Relaxed surfaces of Tm2TeO6 (P321)

Miller indices refer to the conventional cell with roughly a = 9.0 Å, c = 5.1 Å. A slab's termination, or an adsorbate's site, needn't be the most stable one. Unless it was free, the lattice is the bulk crystal's, which may come from another functional.

A (10-10) slab with OH added as an adsorbate (1 H, 19 O, 3 Te and 6 Tm atoms, net moment 1 μB), relaxed in r2SCAN with the first 15 atoms held:
29
Lattice="5.0818 0 0 0 8.9642 0 0 0 22.4809" pbc="T T F"
O 1.809 1.44 6.512
O 1.339 4.581 6.469
O 1.529 7.702 6.493
Tm 0.233 6.117 7.135
Te 2.472 0.011 7.475
Tm 2.405 3.275 7.577
O 3.648 7.568 8.074
O 3.696 1.293 8.228
O 3.98 4.613 8.425
O 1.421 8.791 9.026
O 1.067 5.782 9.113
O 1.065 3.021 9.256
Tm 0 1.15 9.99
Te 0 4.433 9.99
Tm 2.541 7.037 9.99
O 4.034 3.037 10.802
O 4.057 5.789 10.921
O 3.696 8.789 10.942
O 1.167 4.622 11.463
O 1.471 1.294 11.776
O 1.506 7.581 11.935
Tm 2.57 3.28 12.504
Te 2.714 8.962 12.53
Tm 0.067 6.09 12.865
O 3.718 7.669 13.444
O 3.309 1.43 13.535
O 3.985 4.432 13.665
O 1.632 4.848 13.9
H 1.985 4.903 14.791

A (10-10) slab with OH added as an adsorbate (1 H, 19 O, 3 Te and 6 Tm atoms, net moment 1 μB), relaxed in r2SCAN with the first 15 atoms held:
29
Lattice="5.0818 0 0 0 8.9642 0 0 0 22.4809" pbc="T T F"
O 1.809 1.44 6.512
O 1.339 4.581 6.469
O 1.529 7.702 6.493
Tm 0.233 6.117 7.135
Te 2.472 0.011 7.475
Tm 2.405 3.275 7.577
O 3.648 7.568 8.074
O 3.696 1.293 8.228
O 3.98 4.613 8.425
O 1.421 8.791 9.026
O 1.067 5.782 9.113
O 1.065 3.021 9.256
Tm 0 1.15 9.99
Te 0 4.433 9.99
Tm 2.541 7.037 9.99
O 3.999 3.022 10.718
O 4.024 5.774 10.889
O 3.577 8.809 11.098
O 1.223 7.7 11.52
O 1.105 4.575 11.587
O 1.341 1.458 11.741
Tm 2.669 3.189 12.344
Te 2.302 8.954 12.573
Tm 4.904 6.572 12.751
O 4.147 4.552 13.438
O 3.123 7.456 13.383
O 3.219 1.367 13.46
O 0.782 8.589 13.846
H 0.121 0.34 13.857

A (10-10) slab (18 O, 3 Te and 6 Tm atoms), relaxed in r2SCAN with the first 15 atoms held:
27
Lattice="5.0818 0 0 0 8.9642 0 0 0 22.4809" pbc="T T F"
O 1.809 1.44 6.512
O 1.339 4.581 6.469
O 1.529 7.702 6.493
Tm 0.233 6.117 7.135
Te 2.472 0.011 7.475
Tm 2.405 3.275 7.577
O 3.648 7.568 8.074
O 3.696 1.293 8.228
O 3.98 4.613 8.425
O 1.421 8.791 9.026
O 1.067 5.782 9.113
O 1.065 3.021 9.256
Tm 0 1.15 9.99
Te 0 4.433 9.99
Tm 2.541 7.037 9.99
O 4.016 3.02 10.725
O 4.017 5.783 10.866
O 3.662 8.792 10.957
O 1.1 4.611 11.556
O 1.389 1.288 11.75
O 1.441 7.563 11.916
Tm 2.674 3.277 12.402
Te 2.614 0.011 12.51
Tm 4.849 6.117 12.847
O 3.266 1.443 13.476
O 3.734 4.587 13.509
O 3.568 7.709 13.489
